Relaxed point defects in NiAs8B48 (Cm)

Each is one defect in a periodic cell, named by the atoms that it adds and removes. Nearby atoms may have rearranged, and its site needn't be the most stable one. Unless it was free, the lattice is the bulk crystal's, which may come from another functional.

One interstitial H atom (As16B96HNi2, charge +1), loosely relaxed in r2SCAN:
115
Lattice="-3.5706 6.1448 -7.9584 -3.5706 -6.1448 -7.9584 -10.6957 0 -0.0057" pbc="T T T"
B -16.026 -0.018 -15.774
B -10.713 0.004 -15.79
B -17.148 -0.977 -14.58
B -11.806 -0.952 -14.566
B -11.806 0.961 -14.57
B -13.304 0.004 -14.515
B -7.934 -0.018 -14.495
B -17.131 0.939 -14.547
As -14.318 0.015 -12.799
As -8.882 0.002 -12.756
B -15.298 -1.661 -12.366
B -9.922 -1.684 -12.323
B -15.28 1.693 -12.328
B -9.922 1.688 -12.329
B -14.271 -3.031 -11.876
B -8.93 -3.082 -11.834
B -14.268 3.073 -11.831
B -8.922 3.084 -11.831
B -11.517 -1.681 -11.565
B -6.165 -1.66 -11.605
B -11.517 1.686 -11.57
B -6.143 1.692 -11.568
As -12.606 0.003 -11.141
As -7.13 0.014 -11.139
Ni -10.35 -0.003 -10.819
B -15.381 -3.883 -10.68
B -10.03 -4.051 -10.602
B -6.209 -3.026 -10.554
B -10.003 -2.171 -10.58
B -15.405 -2.033 -10.64
B -15.375 2.103 -10.599
B -10.002 2.169 -10.584
B -15.354 3.985 -10.593
B -10.024 4.049 -10.598
B -11.53 -3.087 -10.537
B -11.526 3.086 -10.539
B -6.18 3.072 -10.529
H -14.838 -3.901 -9.55
B -13.485 0.002 -9.372
B -8.086 0 -9.366
B -9.568 -1.048 -9.286
B -4.284 -0.937 -9.312
B -9.57 1.045 -9.288
B -4.276 0.958 -9.303
B -4.22 5.088 -9.284
As -12.465 -3.068 -8.757
As -7.133 -3.074 -8.768
As -12.479 3.062 -8.776
As -7.136 3.078 -8.765
B -13.433 -4.771 -8.294
B -8.144 -4.752 -8.341
B -13.497 -1.393 -8.348
B -8.117 -1.389 -8.338
B -13.492 1.389 -8.341
B -8.12 1.393 -8.341
B -13.464 4.743 -8.342
B -8.141 4.755 -8.334
B -10.705 -0.002 -8.078
B -5.366 0.002 -8.077
B -12.486 -0.003 -7.849
B -7.121 0.004 -7.828
B -9.705 -4.753 -7.589
B -9.7 -1.391 -7.583
B -4.361 -1.392 -7.59
B -9.702 1.392 -7.586
B -4.358 1.39 -7.582
B -4.359 4.745 -7.577
B -9.701 4.754 -7.584
B -4.34 -4.764 -7.52
As -10.693 -3.07 -7.151
As -10.698 3.073 -7.167
As -5.357 3.067 -7.151
As -5.354 -3.072 -7.148
B -13.586 -0.957 -6.62
B -8.223 -0.955 -6.616
B -9.714 0.002 -6.569
B -4.39 -0.002 -6.555
B -13.584 0.949 -6.618
B -8.225 0.962 -6.618
B -11.674 -3.069 -5.408
B -6.328 -3.069 -5.404
B -11.678 3.08 -5.428
B -6.329 3.074 -5.407
B -2.492 4.011 -5.355
B -7.829 -4.023 -5.339
B -2.477 -4.022 -5.328
B -7.83 -2.118 -5.342
B -2.48 -2.113 -5.338
B -7.833 2.125 -5.347
B -2.48 2.111 -5.343
B -7.827 4.031 -5.337
As -10.64 -0.005 -4.813
As -5.406 0.002 -4.837
B -11.698 -1.677 -4.375
B -6.363 -1.681 -4.371
B -11.686 1.681 -4.396
B -6.369 1.684 -4.376
B -8.934 -3.068 -4.111
B -3.586 -3.068 -4.109
B -8.934 3.081 -4.117
B -3.6 3.077 -4.116
B -7.918 -1.682 -3.618
B -2.593 -1.676 -3.61
B -7.925 1.686 -3.624
B -2.613 1.686 -3.611
As -8.89 0.002 -3.183
As -3.683 -0.005 -3.178
Ni -1.398 0.105 -2.823
B -9.838 -0.003 -1.403
B -4.561 -0.001 -1.404
B -6.053 0.95 -1.352
B -6.049 -0.953 -1.349
B -0.641 0.943 -1.236
B -7.133 -0.005 -0.119
B -1.797 -0.002 -0.078

One interstitial H atom (As16B96HNi2, charge -1), loosely relaxed in r2SCAN:
115
Lattice="-3.5706 6.1448 -7.9584 -3.5706 -6.1448 -7.9584 -10.6957 0 -0.0057" pbc="T T T"
B -16.025 -0.015 -15.798
B -10.695 -0.015 -15.795
B -17.131 -0.975 -14.588
B -11.796 -0.966 -14.574
B -17.131 0.943 -14.587
B -11.795 0.936 -14.573
B -13.296 -0.015 -14.523
B -7.925 -0.015 -14.539
As -14.322 -0.016 -12.812
As -8.857 -0.015 -12.784
B -15.274 -1.696 -12.35
B -15.274 1.665 -12.35
B -9.905 -1.697 -12.336
B -9.906 1.666 -12.336
B -14.255 -3.067 -11.844
B -8.908 -3.095 -11.836
B -14.254 3.036 -11.844
B -8.908 3.064 -11.834
B -11.504 -1.695 -11.576
B -6.133 -1.7 -11.586
B -11.504 1.662 -11.576
B -6.133 1.668 -11.587
As -7.113 -0.016 -11.155
As -12.588 -0.017 -11.15
Ni -10.335 -0.017 -10.852
B -10.012 -4.061 -10.607
B -15.319 -3.97 -10.593
B -9.997 -2.18 -10.593
B -15.353 -2.102 -10.619
B -15.354 2.071 -10.619
B -9.999 2.147 -10.593
B -15.318 3.939 -10.592
B -10.011 4.028 -10.605
B -11.516 -3.098 -10.548
B -6.155 -3.074 -10.544
B -6.155 3.042 -10.544
B -11.516 3.066 -10.547
B -13.465 -0.016 -9.379
B -8.096 -0.015 -9.395
B -4.2 -5.088 -9.297
B -9.578 -1.052 -9.304
B -4.259 -0.962 -9.324
B -4.258 0.931 -9.324
B -9.579 1.02 -9.304
B -4.2 5.056 -9.298
As -12.473 -3.087 -8.783
As -7.124 -3.092 -8.783
As -12.475 3.056 -8.785
As -7.12 3.062 -8.78
B -13.453 -4.77 -8.353
B -13.481 -1.407 -8.352
B -8.117 -1.406 -8.354
B -13.481 1.376 -8.351
B -8.117 1.376 -8.355
B -13.453 4.739 -8.353
B -8.128 -4.775 -8.344
B -8.128 4.743 -8.344
B -10.706 -0.015 -8.103
B -5.343 -0.015 -8.121
B -12.474 -0.015 -7.863
B -7.12 -0.014 -7.892
B -9.692 -4.769 -7.597
B -4.343 -4.768 -7.595
B -9.714 -1.408 -7.605
B -4.346 -1.401 -7.599
B -9.713 1.379 -7.605
B -4.346 1.372 -7.598
B -9.692 4.739 -7.597
B -4.343 4.738 -7.595
As -10.701 -3.088 -7.174
As -5.339 -3.086 -7.16
As -10.697 3.059 -7.171
As -5.343 3.057 -7.163
B -13.567 -0.966 -6.621
B -8.262 -1.007 -6.64
B -9.716 -0.015 -6.573
B -4.36 -0.015 -6.566
B -13.567 0.936 -6.621
B -8.263 0.979 -6.641
H -6.708 -0.027 -6.037
B -11.665 -3.085 -5.418
B -6.32 -3.09 -5.412
B -7.838 -2.166 -5.351
B -7.839 2.133 -5.353
B -11.665 3.053 -5.418
B -6.32 3.058 -5.414
B -7.819 -4.052 -5.343
B -2.47 -4.035 -5.348
B -2.468 -2.128 -5.332
B -2.469 2.096 -5.332
B -7.819 4.02 -5.343
B -2.471 4.003 -5.347
As -5.575 -0.017 -5.006
As -10.647 -0.015 -4.804
B -11.682 -1.704 -4.367
B -6.349 -1.716 -4.366
B -11.682 1.673 -4.367
B -6.35 1.683 -4.369
B -8.924 -3.101 -4.122
B -3.568 -3.077 -4.113
B -3.569 3.044 -4.113
B -8.924 3.068 -4.124
B -7.91 -1.705 -3.632
B -2.573 -1.682 -3.59
B -2.573 1.649 -3.59
B -7.911 1.673 -3.634
As -8.881 -0.016 -3.192
As -3.685 -0.016 -3.208
Ni -1.454 -0.017 -2.802
B -6.031 -0.963 -1.36
B -9.856 -0.015 -1.426
B -4.522 -0.016 -1.417
B -6.03 0.93 -1.36
B -7.124 -0.016 -0.13
B -1.774 -0.015 -0.135

One interstitial H atom (As16B96HNi2, atomic moments summing to 0.8 μB), loosely relaxed in r2SCAN:
115
Lattice="-3.5706 6.1448 -7.9584 -3.5706 -6.1448 -7.9584 -10.6957 0 -0.0057" pbc="T T T"
B -16.028 -0.015 -15.803
B -10.698 -0.015 -15.799
B -17.13 -0.973 -14.586
B -11.8 -0.966 -14.576
B -17.129 0.942 -14.586
B -11.799 0.936 -14.576
B -13.301 -0.015 -14.524
B -7.926 -0.015 -14.531
As -14.319 -0.015 -12.808
As -8.859 -0.015 -12.779
B -15.274 -1.698 -12.347
B -9.907 -1.697 -12.337
B -15.274 1.667 -12.348
B -9.908 1.666 -12.337
B -14.261 -3.074 -11.845
B -8.912 -3.095 -11.84
B -14.261 3.043 -11.846
B -8.912 3.064 -11.839
B -11.504 -1.696 -11.575
B -6.136 -1.699 -11.587
B -11.503 1.663 -11.574
B -6.136 1.667 -11.588
As -7.112 -0.015 -11.152
As -12.582 -0.017 -11.146
Ni -10.32 -0.017 -10.835
B -10.016 -4.062 -10.607
B -15.336 -3.979 -10.595
B -9.995 -2.184 -10.593
B -15.365 -2.108 -10.618
B -15.365 2.077 -10.618
B -9.996 2.152 -10.592
B -15.335 3.948 -10.595
B -10.015 4.03 -10.606
B -11.518 -3.099 -10.545
B -6.171 -3.077 -10.547
B -6.171 3.045 -10.548
B -11.518 3.067 -10.545
B -13.468 -0.016 -9.382
B -8.091 -0.016 -9.392
B -4.205 -5.084 -9.282
B -9.566 -1.064 -9.3
B -4.261 -0.967 -9.326
B -4.26 0.935 -9.326
B -9.567 1.032 -9.299
B -4.205 5.052 -9.282
As -12.471 -3.084 -8.783
As -7.119 -3.094 -8.777
As -12.472 3.054 -8.782
As -7.119 3.064 -8.776
B -13.48 -1.408 -8.355
B -13.48 1.377 -8.355
B -13.454 -4.766 -8.349
B -8.132 -4.771 -8.345
B -8.108 -1.409 -8.349
B -8.108 1.378 -8.349
B -13.453 4.736 -8.349
B -8.132 4.74 -8.345
B -10.699 -0.015 -8.098
B -5.337 -0.015 -8.122
B -12.473 -0.015 -7.865
B -7.105 -0.015 -7.872
B -9.696 -4.769 -7.597
B -4.342 -4.766 -7.583
B -9.707 -1.411 -7.605
B -4.347 -1.405 -7.601
B -9.707 1.381 -7.605
B -4.347 1.375 -7.601
B -9.696 4.738 -7.597
B -4.342 4.736 -7.584
As -10.695 -3.089 -7.17
As -5.347 -3.088 -7.165
As -10.694 3.058 -7.169
As -5.347 3.057 -7.165
B -13.567 -0.968 -6.628
B -8.251 -1.011 -6.63
B -9.705 -0.015 -6.578
B -4.355 -0.015 -6.574
B -13.566 0.938 -6.628
B -8.251 0.981 -6.63
H -6.687 -0.021 -6.049
B -2.47 -4.039 -5.35
B -11.664 -3.089 -5.422
B -6.324 -3.091 -5.416
B -11.664 3.058 -5.421
B -6.324 3.059 -5.417
B -7.823 -4.054 -5.343
B -7.842 -2.169 -5.347
B -2.468 -2.131 -5.346
B -7.842 2.137 -5.348
B -2.468 2.1 -5.346
B -7.823 4.022 -5.343
B -2.47 4.007 -5.35
As -5.544 -0.016 -4.981
As -10.644 -0.015 -4.826
B -11.686 -1.701 -4.381
B -6.357 -1.719 -4.368
B -11.686 1.669 -4.381
B -6.357 1.686 -4.37
B -8.928 -3.099 -4.118
B -3.576 -3.088 -4.123
B -8.929 3.066 -4.12
B -3.575 3.055 -4.123
B -7.917 -1.704 -3.63
B -2.587 -1.692 -3.618
B -7.917 1.672 -3.631
B -2.588 1.66 -3.617
As -8.889 -0.016 -3.193
As -3.646 -0.017 -3.184
Ni -1.381 -0.017 -2.814
B -6.037 -0.966 -1.361
B -9.863 -0.015 -1.424
B -4.538 -0.016 -1.416
B -6.037 0.933 -1.361
B -7.128 -0.016 -0.133
B -1.775 -0.015 -0.118
